Relaxed structures: F-43m BP(110) on Fm-3m BaSe(100)

3 cells of BP(110) on 2 of BaSe(100), with [001] along [011]; the film is strained by +3.2% and −2.7% in the plane and −0.4% along its normal. The learned potential PET-MAD placed the film on the substrate, for up to three pairs of terminations. DFT then relaxed up to 6 Å on each side of the interface, with the rest of the substrate held and the rest of the film rigid, and the same atoms of each slab alone.

The interface (42 B, 12 Ba, 42 P and 12 Se atoms), relaxed in r2SCAN+rVV10:
108
Lattice="4.6734 0 0 0 9.3468 0 0 0 53.76" pbc="T T F"
Se 0.002 0.005 6.748
Se 0.002 4.679 6.748
Ba 2.339 2.341 6.771
Ba 2.339 7.014 6.771
Ba 0.003 0.005 10
Se 2.338 2.343 10.006
Ba 0.003 4.679 10
Se 2.338 7.017 10.006
Se 0 0 13.321
Ba 2.337 2.337 13.321
Se 0 4.673 13.321
Ba 2.337 7.01 13.321
Ba 0 0 16.625
Se 2.337 2.337 16.625
Ba 0 4.673 16.625
Se 2.337 7.01 16.625
Se 4.658 0.048 19.938
Ba 2.318 2.327 19.942
Se 4.658 4.604 19.939
Ba 2.318 6.999 19.886
Se 2.321 6.988 22.995
Ba 4.619 4.808 23.307
Ba 4.619 9.169 23.299
Se 2.433 2.309 23.997
B 1.799 2.3 26.123
P 0.596 6.973 26.138
P 0.642 0.746 26.172
P 0.641 3.853 26.173
B 1.594 5.418 26.569
B 1.595 8.528 26.567
P 2.996 2.3 27.691
B 4.159 0.752 27.788
B 4.159 3.847 27.79
P 3.033 5.412 27.79
B 4.156 6.972 27.815
P 3.034 8.532 27.789
B 1.833 2.299 29.33
P 0.648 0.751 29.368
P 0.648 3.847 29.369
B 1.815 5.408 29.386
P 0.654 6.972 29.384
B 1.815 8.536 29.386
P 2.987 2.299 30.948
B 4.169 0.747 30.968
B 4.169 3.851 30.968
P 2.994 5.411 30.968
B 4.165 6.973 30.973
P 2.994 8.534 30.968
P 0.652 0.741 32.562
B 1.829 2.298 32.562
P 0.652 3.856 32.562
B 1.829 5.414 32.562
P 0.652 6.972 32.562
B 1.829 8.53 32.562
B 4.166 0.741 34.157
P 2.989 2.299 34.157
B 4.166 3.856 34.157
P 2.989 5.414 34.157
B 4.166 6.972 34.157
P 2.989 8.53 34.157
P 0.652 0.741 35.751
B 1.829 2.298 35.752
P 0.652 3.856 35.751
B 1.829 5.414 35.752
P 0.652 6.972 35.751
B 1.829 8.53 35.752
B 4.166 0.741 37.346
P 2.989 2.299 37.346
B 4.166 3.856 37.346
P 2.989 5.414 37.346
B 4.166 6.972 37.346
P 2.989 8.53 37.346
P 0.652 0.741 38.941
B 1.829 2.298 38.941
P 0.652 3.856 38.941
B 1.829 5.414 38.941
P 0.652 6.972 38.941
B 1.829 8.53 38.941
B 4.166 0.741 40.536
P 2.989 2.299 40.536
B 4.166 3.856 40.536
P 2.989 5.414 40.536
B 4.166 6.972 40.536
P 2.989 8.53 40.536
P 0.652 0.741 42.13
B 1.829 2.298 42.131
P 0.652 3.856 42.13
B 1.829 5.414 42.131
P 0.652 6.972 42.13
B 1.829 8.53 42.131
B 4.164 0.739 43.717
P 2.988 2.298 43.723
B 4.164 3.855 43.717
P 2.988 5.413 43.723
B 4.164 6.971 43.717
P 2.988 8.529 43.723
P 0.695 0.74 45.318
B 1.835 2.296 45.33
P 0.695 3.855 45.318
B 1.835 5.412 45.33
P 0.695 6.971 45.318
B 1.835 8.528 45.33
B 3.936 0.738 46.551
B 3.936 3.853 46.551
B 3.936 6.969 46.551
P 2.967 2.295 47.018
P 2.967 5.41 47.018
P 2.967 8.526 47.018

The strained slab of F-43m BP(110) alone (42 B and 42 P atoms), relaxed in r2SCAN+rVV10:
84
Lattice="4.6734 0 0 0 9.3468 0 0 0 34.56" pbc="T T F"
P 0.596 0.738 6.813
P 0.594 3.853 6.812
P 0.595 6.969 6.813
B 1.563 2.296 7.28
B 1.562 5.411 7.281
B 1.563 8.527 7.28
B 4.141 0.738 8.504
P 3.004 2.296 8.501
B 4.141 3.854 8.504
P 3.004 5.412 8.501
B 4.141 6.969 8.504
P 3.004 8.527 8.502
P 0.628 0.738 10.097
B 1.799 2.296 10.108
P 0.628 3.853 10.097
B 1.799 5.411 10.108
P 0.628 6.969 10.096
B 1.799 8.527 10.109
B 4.144 0.739 11.697
P 2.968 2.296 11.696
B 4.144 3.854 11.697
P 2.968 5.412 11.696
B 4.144 6.97 11.696
P 2.968 8.528 11.696
P 0.627 0.739 13.292
B 1.804 2.297 13.292
P 0.627 3.855 13.292
B 1.804 5.412 13.292
P 0.627 6.971 13.292
B 1.804 8.528 13.292
B 4.141 0.739 14.887
P 2.964 2.297 14.887
B 4.141 3.855 14.887
P 2.964 5.413 14.887
B 4.141 6.97 14.887
P 2.964 8.528 14.887
P 0.627 0.739 16.482
B 1.804 2.297 16.482
P 0.627 3.855 16.482
B 1.804 5.412 16.482
P 0.627 6.971 16.482
B 1.804 8.528 16.482
B 4.141 0.739 18.076
P 2.964 2.297 18.076
B 4.141 3.855 18.076
P 2.964 5.413 18.076
B 4.141 6.97 18.076
P 2.964 8.528 18.076
P 0.627 0.739 19.671
B 1.804 2.297 19.671
P 0.627 3.855 19.671
B 1.804 5.412 19.671
P 0.627 6.971 19.671
B 1.804 8.528 19.671
B 4.141 0.739 21.266
P 2.964 2.297 21.266
B 4.141 3.855 21.266
P 2.964 5.413 21.266
B 4.141 6.97 21.266
P 2.964 8.528 21.266
P 0.627 0.739 22.86
B 1.804 2.297 22.861
P 0.627 3.855 22.86
B 1.804 5.412 22.861
P 0.627 6.971 22.86
B 1.804 8.528 22.861
B 4.139 0.738 24.447
B 4.139 3.853 24.447
B 4.139 6.969 24.447
P 2.963 2.296 24.453
P 2.963 5.412 24.453
P 2.963 8.527 24.453
P 0.67 0.738 26.048
P 0.67 3.854 26.048
P 0.67 6.969 26.048
B 1.81 2.295 26.06
B 1.81 5.41 26.06
B 1.81 8.526 26.06
B 3.911 0.736 27.281
B 3.911 3.852 27.281
B 3.911 6.967 27.281
P 2.942 2.293 27.748
P 2.942 5.409 27.748
P 2.942 8.525 27.748
